Relaxed structures: P63/mmc Tl(10-11) on P63/m Si3N4(10-10)

5 cells of Tl(10-11) on 5 of Si3N4(10-10), with [1-10-1] along [1-213]; the film is strained by +0.8% and −0.9% in the plane and +0.3% along its normal. The learned potential PET-MAD placed the film on the substrate, for up to three pairs of terminations. DFT then relaxed up to 6 Å on each side of the interface, with the rest of the substrate held and the rest of the film rigid, and the same atoms of each slab alone.

The interface (N120Si90Tl50), relaxed in r2SCAN+rVV10:
260
Lattice="2.9027 7.5971 0 -11.6109 7.5971 0 0 0 44.8" pbc="T T F"
N -3.626 3.792 6.754
N -0.723 3.792 6.754
N -9.431 11.389 6.754
N -6.529 11.389 6.754
N -3.626 11.389 6.754
N -9.435 6.566 6.872
N -6.533 6.566 6.872
N -3.63 6.566 6.872
N -0.727 6.566 6.872
N 2.175 6.566 6.872
Si -10.887 7.366 6.933
Si -7.984 7.366 6.933
Si -5.082 7.366 6.933
Si -2.179 7.366 6.933
Si 0.724 7.366 6.933
N -10.886 8.987 7.055
N -7.983 8.987 7.055
N -5.08 8.987 7.055
N -2.178 8.987 7.055
N 0.725 8.987 7.055
Si -0.726 2.332 7.46
Si -9.434 9.929 7.46
Si -6.531 9.929 7.46
Si -3.629 9.929 7.46
Si -0.726 9.929 7.46
Si -6.531 5.009 7.827
Si -3.628 5.009 7.827
Si -0.725 5.009 7.827
Si -9.433 12.606 7.827
Si -6.53 12.606 7.827
N -7.982 5.274 8.782
N -5.079 5.274 8.782
N -2.177 5.274 8.782
N 0.726 5.274 8.782
N -7.982 12.871 8.782
N -0.725 2.349 9.216
N -9.434 9.946 9.216
N -6.531 9.946 9.216
N -3.628 9.946 9.216
N -0.725 9.946 9.216
Si -2.177 2.409 10.159
Si 0.726 2.409 10.159
Si -7.982 10.006 10.159
Si -5.079 10.006 10.159
Si -2.177 10.006 10.159
Si -7.984 5.399 10.519
Si -5.081 5.399 10.519
Si -2.179 5.399 10.519
Si 0.724 5.399 10.519
Si -7.984 12.996 10.519
N -9.436 6.233 10.961
N -6.533 6.233 10.961
N -3.63 6.233 10.961
N -0.728 6.233 10.961
N 2.175 6.233 10.961
N -5.08 3.803 11.183
N -2.177 3.803 11.183
N 0.725 3.803 11.183
N -10.886 8.612 11.177
N -7.983 8.612 11.177
N -5.08 8.612 11.177
N -2.177 8.612 11.177
N 0.725 8.612 11.177
N -7.983 11.4 11.183
N -5.08 11.4 11.183
Si -9.434 7.812 11.67
Si -6.531 7.812 11.67
Si -3.628 7.812 11.67
Si -0.726 7.812 11.67
Si 2.177 7.812 11.67
Si -5.08 3.583 12.906
Si -2.177 3.583 12.906
Si 0.726 3.583 12.906
Si -7.983 11.18 12.906
Si -5.08 11.18 12.906
N -3.628 2.776 13.405
N -0.726 2.776 13.405
N -9.434 7.597 13.384
N -6.531 7.597 13.384
N -3.628 7.597 13.384
N -0.726 7.597 13.384
N 2.177 7.597 13.384
N -9.434 10.373 13.405
N -6.531 10.373 13.405
N -3.628 10.373 13.405
N -5.08 5.169 13.606
N -2.177 5.169 13.606
N 0.726 5.169 13.606
N -7.983 12.766 13.606
N -5.08 12.766 13.606
Si -6.531 6.005 14.055
Si -3.628 6.005 14.055
Si -0.726 6.005 14.055
Si 2.177 6.005 14.055
Si -6.531 13.602 14.055
Si -0.726 1.377 14.428
Si -9.434 8.974 14.428
Si -6.531 8.974 14.428
Si -3.628 8.974 14.428
Si -0.726 8.974 14.428
N -10.885 9.003 15.376
N -7.983 9.003 15.376
N -5.08 9.003 15.376
N -2.177 9.003 15.376
N 0.726 9.003 15.376
N -9.434 6.191 15.778
N -6.531 6.191 15.778
N -3.628 6.191 15.778
N -0.726 6.191 15.778
N 2.177 6.191 15.778
Si -7.983 6.22 16.727
Si -5.08 6.22 16.727
Si -2.177 6.22 16.727
Si 0.726 6.22 16.727
Si -7.983 13.817 16.727
Si -2.177 1.592 17.1
Si -10.885 9.189 17.1
Si -7.983 9.189 17.1
Si -5.08 9.189 17.1
Si -2.177 9.189 17.1
N -3.628 2.428 17.549
N -0.726 2.428 17.549
N -9.434 10.025 17.549
N -6.531 10.025 17.549
N -3.628 10.025 17.549
N -5.08 4.821 17.75
N -2.177 4.821 17.75
N 0.726 4.821 17.75
N -7.983 12.418 17.75
N -5.08 12.418 17.75
N -10.885 7.597 17.77
N -7.983 7.597 17.77
N -5.08 7.597 17.77
N -2.177 7.597 17.77
N 0.726 7.597 17.77
Si -3.628 4.014 18.249
Si -0.726 4.014 18.249
Si -9.434 11.611 18.249
Si -6.531 11.611 18.249
Si -3.628 11.611 18.249
Si -10.885 7.382 19.485
Si -7.983 7.382 19.485
Si -5.08 7.382 19.485
Si -2.177 7.382 19.485
Si 0.726 7.382 19.485
N -3.631 3.791 19.965
N -0.724 3.796 19.964
N -9.433 6.575 19.978
N -6.532 6.574 19.982
N -3.63 6.572 19.97
N -0.725 6.574 19.966
N 2.179 6.575 19.97
N -9.428 11.397 19.963
N -6.532 11.398 19.967
N -3.631 11.395 19.971
N -10.887 8.971 20.168
N -7.98 8.971 20.168
N -5.076 8.969 20.176
N -2.179 8.966 20.182
N 0.723 8.967 20.175
Si -0.729 2.199 20.638
Si -9.434 9.798 20.628
Si -6.528 9.8 20.635
Si -3.627 9.798 20.649
Si -0.727 9.794 20.648
Si -6.535 5.18 21.016
Si -3.629 5.178 20.997
Si -0.722 5.183 20.995
Si -9.427 12.781 21.002
Si -6.534 12.779 21.012
N -2.177 5.233 21.932
N 0.732 5.235 21.936
N -5.074 5.219 21.956
N -7.984 12.839 21.962
N -5.087 12.816 21.968
N -9.438 9.949 22.346
N -0.733 2.349 22.358
N -3.623 9.948 22.377
N -0.727 9.942 22.373
N -6.525 9.954 22.355
Si -2.175 2.46 23.333
Si 0.724 2.452 23.307
Si -7.989 10.049 23.301
Si -5.083 10.033 23.327
Si -2.17 10.036 23.343
Si -7.995 5.286 23.713
Si -5.071 5.293 23.694
Si -2.16 5.315 23.664
Si 0.727 5.322 23.671
Si -7.988 12.899 23.711
N -6.531 6.143 24.141
N -0.72 6.2 24.093
N -3.62 6.162 24.175
N 2.172 6.187 24.174
N -6.534 13.76 24.212
N -2.152 3.791 24.343
N 0.73 3.784 24.315
N -10.887 8.586 24.296
N -7.973 8.573 24.276
N -5.085 8.565 24.315
N 0.717 8.602 24.348
N -7.999 11.355 24.345
N -5.06 3.76 24.393
N -2.18 8.588 24.36
N -5.095 11.34 24.396
Si -6.538 7.746 24.745
Si -9.429 7.787 24.757
Si -3.633 7.762 24.782
Si -0.726 7.759 24.79
Si 2.178 7.79 24.77
Tl -6.887 10.931 26.34
Tl -3.614 11.138 26.325
Tl -3.255 3.939 26.376
Tl 0.646 3.646 26.572
Tl -0.816 6.478 27.251
Tl -6.655 6.835 27.27
Tl -8.662 13.576 27.28
Tl -1.382 1.29 27.409
Tl -9.435 8.479 27.389
Tl -3.616 7.918 27.5
Tl -5.327 5.068 29.447
Tl -0.955 9.611 29.372
Tl -5.986 12.86 29.533
Tl -9.031 11.156 29.572
Tl -0.891 3.657 29.848
Tl 0.936 6.548 29.817
Tl -7.254 8.366 29.823
Tl -4.32 9.887 29.954
Tl -2.492 6.674 30.163
Tl -10.738 8.202 30.165
Tl -1.633 1.264 32.223
Tl -3.374 4.302 32.223
Tl -5.116 7.341 32.223
Tl -6.857 10.38 32.223
Tl -8.599 13.419 32.223
Tl -0.404 5.939 32.667
Tl -8.532 7.458 32.667
Tl -2.146 8.977 32.667
Tl -10.274 10.497 32.667
Tl -3.888 12.016 32.667
Tl -1.281 3.479 34.876
Tl -3.022 6.518 34.876
Tl -11.15 8.037 34.876
Tl -4.764 9.557 34.876
Tl -6.505 12.595 34.876
Tl -4.697 3.569 35.271
Tl 1.689 5.088 35.271
Tl -6.438 6.608 35.271
Tl -0.052 8.127 35.271
Tl -8.18 9.647 35.271
Tl 0.838 2.66 37.563
Tl -0.904 5.699 37.563
Tl -9.031 7.219 37.563
Tl -2.645 8.738 37.563
Tl -4.387 11.777 37.563
Tl -2.627 2.684 37.96
Tl -4.369 5.723 37.96
Tl 2.017 7.242 37.96
Tl -6.111 8.761 37.96
Tl -7.852 11.8 37.96

The strained slab of P63/mmc Tl(10-11) alone (Tl50), relaxed in r2SCAN+rVV10:
50
Lattice="2.9027 7.5971 0 -11.6109 7.5971 0 0 0 25.6" pbc="T T F"
Tl 0.301 4.5 7.355
Tl -7.825 6.005 7.367
Tl -1.435 7.538 7.363
Tl -9.563 9.047 7.36
Tl -3.177 10.566 7.355
Tl -1.257 1.449 7.858
Tl -3.004 4.488 7.858
Tl -4.745 7.523 7.855
Tl -6.487 10.559 7.861
Tl -8.23 13.6 7.862
Tl -5.594 5.023 9.977
Tl 0.791 6.546 9.98
Tl -7.334 8.062 9.982
Tl -0.947 9.585 9.981
Tl -9.08 11.101 9.976
Tl -0.919 3.719 10.47
Tl -2.662 6.758 10.471
Tl -10.788 8.277 10.473
Tl -4.402 9.795 10.469
Tl -6.147 12.833 10.475
Tl -1.714 1.263 12.581
Tl -3.455 4.301 12.581
Tl -5.197 7.34 12.581
Tl -6.939 10.379 12.581
Tl -8.68 13.418 12.581
Tl -0.486 5.938 13.025
Tl -8.613 7.457 13.025
Tl -2.227 8.977 13.025
Tl -10.355 10.496 13.025
Tl -3.969 12.016 13.025
Tl -1.362 3.478 15.234
Tl -3.103 6.517 15.234
Tl -11.231 8.036 15.234
Tl -4.845 9.556 15.234
Tl -6.587 12.595 15.234
Tl -4.778 3.568 15.628
Tl 1.608 5.088 15.628
Tl -6.519 6.607 15.628
Tl -0.133 8.127 15.628
Tl -8.261 9.646 15.628
Tl 0.757 2.66 17.92
Tl -0.985 5.698 17.92
Tl -9.113 7.218 17.92
Tl -2.727 8.737 17.92
Tl -4.468 11.776 17.92
Tl -2.708 2.683 18.318
Tl -4.45 5.722 18.318
Tl 1.936 7.241 18.318
Tl -6.192 8.761 18.318
Tl -7.933 11.799 18.318
